Relaxed structures: C2/c Ta2O5(100) on 4H SiC(11-20)

2 cells of Ta2O5(100) on 1 of SiC(11-20), with [001] along [1-100]; the film is strained by +4.0% and −3.4% in the plane and −0.1% along its normal. The learned potential PET-MAD placed the film on the substrate, for up to three pairs of terminations. DFT then relaxed up to 6 Å on each side of the interface, with the rest of the substrate held and the rest of the film rigid, and the same atoms of each slab alone.

The strained slab of C2/c Ta2O5(100) alone (60 O and 24 Ta atoms), relaxed in r2SCAN+rVV10:
84
Lattice="5.3243 0 0 0 10.0628 0 0 0 30.72" pbc="T T F"
O 3.263 3.204 6.625
O 0.6 3.618 6.625
O 3.23 8.329 6.589
O 0.567 8.555 6.589
O 0.883 1.043 7.076
O 3.546 5.779 7.076
Ta 4.712 7.291 7.349
Ta 2.05 9.592 7.347
Ta 4.733 2.255 7.361
Ta 2.071 4.565 7.36
O 3.547 0.738 7.487
O 0.886 6.084 7.488
O 4.707 2.795 9.177
O 2.044 4.022 9.174
O 4.563 7.828 9.158
O 1.901 9.052 9.154
O 2.75 1.205 10.533
O 0.087 5.611 10.537
O 0.081 0.578 10.564
O 2.744 6.237 10.559
Ta 4.275 2.162 10.917
Ta 1.615 4.656 10.915
Ta 4.274 7.192 10.919
Ta 1.614 9.689 10.917
O 0.721 3.029 11.7
O 3.379 3.783 11.703
O 0.715 8.056 11.694
O 3.373 8.818 11.697
O 1.723 0.519 12.838
O 4.379 1.262 12.843
O 1.723 5.55 12.838
O 4.379 6.293 12.843
Ta 0.822 2.147 13.626
Ta 3.474 4.69 13.632
Ta 0.822 7.178 13.626
Ta 3.474 9.721 13.632
O 2.329 3.112 14.014
O 4.987 3.7 14.007
O 2.329 8.144 14.014
O 4.987 8.731 14.007
O 3.093 0.334 15.373
O 0.469 1.446 15.37
O 3.093 5.365 15.373
O 0.469 6.477 15.37
O 3.889 3.108 16.735
O 1.222 3.7 16.726
O 3.889 8.139 16.735
O 1.222 8.732 16.726
Ta 0.08 2.121 17.108
Ta 2.731 4.662 17.113
Ta 0.08 7.153 17.108
Ta 2.731 9.693 17.113
O 4.503 0.513 17.899
O 1.831 1.256 17.903
O 4.503 5.544 17.899
O 1.831 6.288 17.903
O 0.191 3.034 19.033
O 2.848 3.777 19.038
O 0.191 8.066 19.033
O 2.848 8.809 19.038
Ta 1.956 2.152 19.821
Ta 4.621 4.655 19.817
Ta 1.956 7.184 19.821
Ta 4.621 9.686 19.817
O 0.82 0.572 20.206
O 3.483 1.204 20.197
O 0.82 5.604 20.206
O 3.483 6.236 20.197
O 1.578 2.786 21.568
O 4.241 4.02 21.565
O 1.578 7.818 21.568
O 4.241 9.051 21.565
Ta 1.494 2.252 23.383
Ta 4.156 4.55 23.381
Ta 1.494 7.283 23.383
Ta 4.156 9.582 23.381
O 2.638 0.71 23.488
O 5.3 1.057 23.489
O 2.638 5.741 23.488
O 5.3 6.089 23.489
O 2.973 3.226 24.135
O 0.309 3.57 24.135
O 2.973 8.257 24.135
O 0.309 8.602 24.135
